Relaxed structures: F-43m GaSb(110) on I-42d CuGaS2(110)

3 cells of GaSb(110) on 2 of CuGaS2(110), with [1-1-2] along [1-10]; the film is strained by +0.3% and −1.1% in the plane and +0.3% along its normal. The learned potential PET-MAD placed the film on the substrate, for up to three pairs of terminations. DFT then relaxed up to 6 Å on each side of the interface, with the rest of the substrate held and the rest of the film rigid, and the same atoms of each slab alone.

The interface (24 Cu, 57 Ga, 48 S and 33 Sb atoms), relaxed in r2SCAN+rVV10:
162
Lattice="4.3727 6.0972 0 -8.5019 6.0972 0 0 0 60.48" pbc="T T F"
S -3.189 2.337 7.719
S -5.254 8.434 7.719
S -7.486 5.406 8.044
S -1.048 5.406 8.044
Cu -1.369 3.237 8.573
Ga -5.573 6.471 8.564
Ga 0.864 6.471 8.564
Cu -3.434 9.334 8.573
Cu -6.149 8.968 9.741
Cu 0.289 8.968 9.741
S -4.242 5.25 9.919
S 2.195 5.25 9.919
Ga -2.126 6.092 9.916
Ga 4.312 6.092 9.916
S 0.088 2.283 9.952
S -1.976 8.38 9.952
S -3.174 2.287 11.785
Ga -1.013 3.061 11.795
S -7.455 5.346 11.803
S -1.018 5.346 11.803
Cu -5.294 6.093 11.781
Cu 1.143 6.093 11.781
S -5.239 8.384 11.785
Ga -3.078 9.158 11.795
Cu 0 0 13.672
S 0.029 2.285 13.673
Ga -4.251 3.049 13.672
Ga 2.186 3.049 13.672
S -4.22 5.337 13.67
S 2.218 5.337 13.67
Cu -2.065 6.097 13.672
S -2.035 8.382 13.673
S -3.187 2.288 15.549
Cu -1.032 3.049 15.547
S -1.003 5.334 15.546
Ga -5.283 6.097 15.547
Ga 1.154 6.097 15.547
S -5.252 8.385 15.549
Cu -3.097 9.146 15.547
S -3.067 11.431 15.546
Ga 0 0 17.423
S 0.031 2.288 17.421
Cu -4.251 3.049 17.423
Cu 2.186 3.049 17.423
S -4.221 5.334 17.425
S 2.216 5.334 17.425
Ga -2.065 6.097 17.423
S -2.033 8.385 17.421
Ga -1.032 3.049 19.299
S -7.438 5.337 19.301
S -1.001 5.337 19.301
Cu -5.283 6.097 19.299
Cu 1.154 6.097 19.299
S -5.254 8.382 19.297
S 1.183 8.382 19.297
Ga -3.097 9.146 19.299
Cu 0 0 21.175
S 0.029 2.285 21.176
Ga -4.251 3.049 21.175
Ga 2.186 3.049 21.175
S -4.22 5.337 21.173
S 2.218 5.337 21.173
Cu -2.065 6.097 21.175
S -2.035 8.382 21.176
S -1.003 5.334 23.049
S -3.067 11.431 23.049
S -3.187 2.288 23.052
Cu -1.032 3.049 23.05
Ga -5.283 6.097 23.05
Ga 1.154 6.097 23.05
S -5.252 8.385 23.052
Cu -3.097 9.146 23.05
Ga -0.006 0.055 24.902
Cu 2.124 3.058 24.891
S -4.2 5.327 24.948
S 2.223 5.337 24.941
Ga -2.053 6.096 24.92
S -2 8.377 24.851
S -0.031 2.331 24.972
Cu -4.216 3.04 24.98
Ga -3.226 9.209 26.583
S -7.356 5.373 26.696
S -0.962 5.331 26.81
S -5.339 8.367 26.769
Ga -1.1 3.042 26.894
Cu 1.23 6.024 26.906
S 1.158 8.304 26.873
Cu -5.109 6.08 26.956
Cu -2.446 6.271 28.221
S -2.279 8.508 28.453
Cu -4.059 12.119 28.569
S 0.103 2.281 28.742
Ga -0.052 9.006 28.722
S 2.295 5.264 28.79
S -4.228 5.17 28.878
Ga -6.071 9.071 28.858
Ga -6.929 5.672 30.415
Ga -2.897 6.474 30.74
Ga 1.784 6.139 30.921
Sb -0.372 7.589 30.916
Sb -5.179 7.753 30.97
Sb -0.383 1.43 31.238
Sb -2.854 4.807 32.882
Sb -2.684 10.763 32.936
Ga -0.692 3.354 32.982
Ga -0.539 9.239 33.019
Sb 1.57 4.676 33.086
Ga -4.82 9.245 33.086
Sb -0.635 1.694 35.093
Ga -7.023 6.177 35.105
Ga -2.737 6.215 35.132
Ga 1.584 6.264 35.173
Sb -4.876 7.716 35.196
Sb -0.572 7.745 35.17
Ga -0.621 3.176 37.306
Sb -2.759 4.709 37.307
Sb 1.532 4.709 37.307
Ga -4.831 9.273 37.306
Ga -0.54 9.273 37.306
Sb -2.678 10.806 37.307
Sb -0.654 1.66 39.474
Ga -7.018 6.224 39.473
Ga -2.726 6.224 39.473
Ga 1.565 6.224 39.473
Sb -4.865 7.757 39.474
Sb -0.573 7.757 39.474
Ga -0.621 3.176 41.64
Sb -2.759 4.709 41.64
Sb 1.532 4.709 41.64
Ga -4.831 9.273 41.64
Ga -0.54 9.273 41.64
Sb -2.678 10.806 41.64
Sb -0.654 1.66 43.807
Ga -7.018 6.224 43.807
Ga -2.726 6.224 43.807
Ga 1.565 6.224 43.807
Sb -4.865 7.757 43.807
Sb -0.573 7.757 43.807
Ga -0.621 3.176 45.974
Sb -2.759 4.709 45.974
Sb 1.532 4.709 45.974
Ga -4.831 9.273 45.974
Ga -0.54 9.273 45.974
Sb -2.678 10.806 45.974
Ga -7.021 6.241 48.123
Ga -2.729 6.241 48.123
Ga 1.562 6.241 48.123
Sb -0.657 1.686 48.161
Sb -4.867 7.784 48.161
Sb -0.576 7.784 48.161
Sb -2.765 4.696 50.27
Sb 1.527 4.696 50.27
Sb -2.684 10.794 50.27
Ga -0.626 3.151 50.401
Ga -4.836 9.248 50.401
Ga -0.545 9.248 50.401
Ga -7.033 6.684 51.965
Ga -2.742 6.684 51.965
Ga 1.55 6.684 51.965
Sb -0.674 1.875 52.744
Sb -4.884 7.972 52.744
Sb -0.592 7.972 52.744

The strained slab of F-43m GaSb(110) alone (33 Ga and 33 Sb atoms), relaxed in r2SCAN+rVV10:
66
Lattice="4.3727 6.0972 0 -8.5019 6.0972 0 0 0 35.84" pbc="T T F"
Sb -0.674 1.876 6.827
Sb -4.884 7.973 6.827
Sb -0.592 7.974 6.828
Ga -7.035 6.681 7.597
Ga -2.743 6.681 7.597
Ga 1.549 6.681 7.596
Ga -0.633 3.143 9.176
Ga -4.844 9.24 9.176
Ga -0.552 9.241 9.177
Sb -2.77 4.69 9.293
Sb 1.521 4.69 9.293
Sb -2.689 10.787 9.293
Sb -0.662 1.683 11.402
Ga -7.027 6.238 11.445
Ga -2.736 6.238 11.445
Ga 1.556 6.238 11.445
Sb -4.872 7.78 11.402
Sb -0.58 7.779 11.402
Ga -0.632 3.176 13.589
Sb -2.77 4.71 13.589
Sb 1.521 4.71 13.589
Ga -4.842 9.274 13.589
Ga -0.55 9.274 13.589
Sb -2.689 10.807 13.589
Sb -0.665 1.661 15.756
Ga -7.028 6.225 15.756
Ga -2.737 6.225 15.756
Ga 1.555 6.225 15.756
Sb -4.875 7.758 15.756
Sb -0.584 7.758 15.756
Ga -0.632 3.176 17.922
Sb -2.77 4.71 17.923
Sb 1.521 4.71 17.923
Ga -4.842 9.274 17.922
Ga -0.55 9.274 17.922
Sb -2.689 10.807 17.923
Sb -0.665 1.661 20.09
Ga -7.028 6.225 20.089
Ga -2.737 6.225 20.089
Ga 1.555 6.225 20.089
Sb -4.875 7.758 20.09
Sb -0.584 7.758 20.09
Ga -0.632 3.176 22.256
Sb -2.77 4.71 22.256
Sb 1.521 4.71 22.256
Ga -4.842 9.274 22.256
Ga -0.55 9.274 22.256
Sb -2.689 10.807 22.256
Sb -0.667 1.687 24.444
Ga -7.031 6.241 24.405
Ga -2.74 6.241 24.405
Ga 1.552 6.241 24.405
Sb -4.878 7.784 24.444
Sb -0.586 7.784 24.444
Sb -2.776 4.697 26.552
Sb 1.516 4.697 26.552
Sb -2.694 10.794 26.552
Ga -0.636 3.151 26.683
Ga -4.847 9.249 26.683
Ga -0.555 9.249 26.683
Ga -7.044 6.685 28.248
Ga -2.752 6.685 28.248
Ga 1.539 6.685 28.248
Sb -0.684 1.875 29.026
Sb -4.895 7.973 29.026
Sb -0.603 7.973 29.026
